Relaxed structures: Pm-3m SrTiO3(100) on P4/nmm BiOI(001)

1 cell of SrTiO3(100) on 1 of BiOI(001), with [001] along [100]; the film is strained by +2.4% and +2.4% in the plane and −1.1% along its normal. The learned potential PET-MAD placed the film on the substrate, for up to three pairs of terminations. DFT then relaxed up to 6 Å on each side of the interface, with the rest of the substrate held and the rest of the film rigid, and the same atoms of each slab alone.

The interface (4 Bi, 4 I, 19 O, 5 Sr and 5 Ti atoms), relaxed in r2SCAN+rVV10:
37
Lattice="3.9947 0 0 0 3.9947 0 0 0 50.4" pbc="T T F"
I 1.996 0.003 7.342
Bi 3.992 1.995 9.2
O 0 0 10.418
O 1.997 1.996 10.417
Bi 1.997 0 11.637
I 0 1.997 13.48
I 1.997 0 16.582
Bi 0 1.997 18.425
O 3.99 0 19.645
O 1.995 1.997 19.646
Bi 2.01 0.001 20.857
I 3.976 1.997 22.727
O 0.373 3.981 25.748
Sr 2.214 1.911 25.973
Ti 0.231 3.905 27.616
O 0.292 1.967 27.669
O 2.322 3.948 27.668
O 0.335 3.968 29.603
Sr 2.279 1.939 29.652
O 0.312 1.957 31.512
Ti 0.312 3.955 31.512
O 2.31 3.955 31.512
Sr 2.31 1.957 33.442
O 0.312 3.955 33.442
O 0.312 1.957 35.371
Ti 0.312 3.955 35.371
O 2.31 3.955 35.371
Sr 2.31 1.957 37.3
O 0.312 3.955 37.3
O 0.337 1.993 39.214
Ti 0.216 3.879 39.201
O 2.356 3.97 39.218
O 0.358 3.955 41.146
Sr 2.238 1.978 41.263
Ti 0.21 0.056 42.966
O 2.388 3.924 43.038
O 0.348 1.893 43.052

The strained slab of Pm-3m SrTiO3(100) alone (15 O, 5 Sr and 5 Ti atoms), relaxed in r2SCAN+rVV10:
25
Lattice="3.9947 0 0 0 3.9947 0 0 0 30.72" pbc="T T F"
O 0.35 0.006 6.702
Sr 2.257 1.892 6.945
O 0.306 1.973 8.624
Ti 0.262 3.895 8.574
O 2.324 3.944 8.624
Sr 2.292 1.94 10.617
O 0.331 3.978 10.557
O 0.316 1.964 12.472
Ti 0.316 3.962 12.472
O 2.314 3.962 12.472
Sr 2.314 1.964 14.401
O 0.316 3.962 14.401
O 0.316 1.964 16.33
Ti 0.316 3.962 16.33
O 2.314 3.962 16.33
Sr 2.314 1.964 18.259
O 0.316 3.962 18.259
O 0.341 2 20.173
Ti 0.22 3.886 20.16
O 2.36 3.978 20.178
O 0.362 3.962 22.105
Sr 2.242 1.986 22.222
Ti 0.214 0.063 23.925
O 0.352 1.9 24.011
O 2.392 3.931 23.997

The interface (4 Bi, 4 I, 19 O, 5 Sr and 5 Ti atoms), relaxed in r2SCAN+rVV10:
37
Lattice="3.9947 0 0 0 3.9947 0 0 0 50.4" pbc="T T F"
I 1.996 0.003 7.348
Bi 3.992 1.995 9.206
O 0 0 10.423
O 1.997 1.996 10.423
Bi 1.997 0 11.643
I 0 1.997 13.486
I 1.997 0 16.588
Bi 0 1.997 18.431
O 3.992 0.001 19.647
O 1.998 1.993 19.647
Bi 2.004 0.005 20.863
I 3.991 1.992 22.683
O 1.913 1.87 25.747
O 3.867 3.911 25.747
Ti 3.733 1.736 25.812
Sr 1.776 3.774 27.529
O 3.885 1.888 27.638
Ti 3.75 1.753 29.578
O 1.881 1.859 29.568
O 3.856 3.879 29.568
O 3.84 1.843 31.486
Sr 1.842 3.84 31.486
O 1.842 1.843 33.415
Ti 3.84 1.843 33.415
O 3.84 3.84 33.415
O 3.84 1.843 35.345
Sr 1.842 3.84 35.345
O 1.842 1.843 37.274
Ti 3.84 1.843 37.274
O 3.84 3.84 37.274
Sr 1.878 3.863 39.128
O 3.815 1.826 39.183
O 1.828 1.848 41.121
O 3.856 3.828 41.122
Ti 3.92 1.893 41.171
Sr 1.935 3.888 42.799
O 3.784 1.812 43.038

The strained slab of Pm-3m SrTiO3(100) alone (15 O, 5 Sr and 5 Ti atoms), relaxed in r2SCAN+rVV10:
25
Lattice="3.9947 0 0 0 3.9947 0 0 0 30.72" pbc="T T F"
O 1.939 1.825 6.718
O 3.894 3.78 6.718
Ti 3.761 1.958 6.788
Sr 1.801 3.919 8.49
O 3.902 1.816 8.607
O 1.901 1.842 10.538
Ti 3.767 1.95 10.55
O 3.875 3.817 10.539
O 3.857 1.86 12.457
Sr 1.86 3.857 12.457
O 1.86 1.86 14.386
Ti 3.857 1.86 14.386
O 3.857 3.857 14.386
O 3.857 1.86 16.315
Sr 1.86 3.857 16.315
O 1.86 1.86 18.244
Ti 3.857 1.86 18.244
O 3.857 3.857 18.244
Sr 1.896 3.881 20.098
O 3.833 1.843 20.153
O 1.846 1.865 22.091
Ti 3.938 1.91 22.142
O 3.873 3.846 22.092
Sr 1.952 3.906 23.769
O 3.801 1.83 24.008
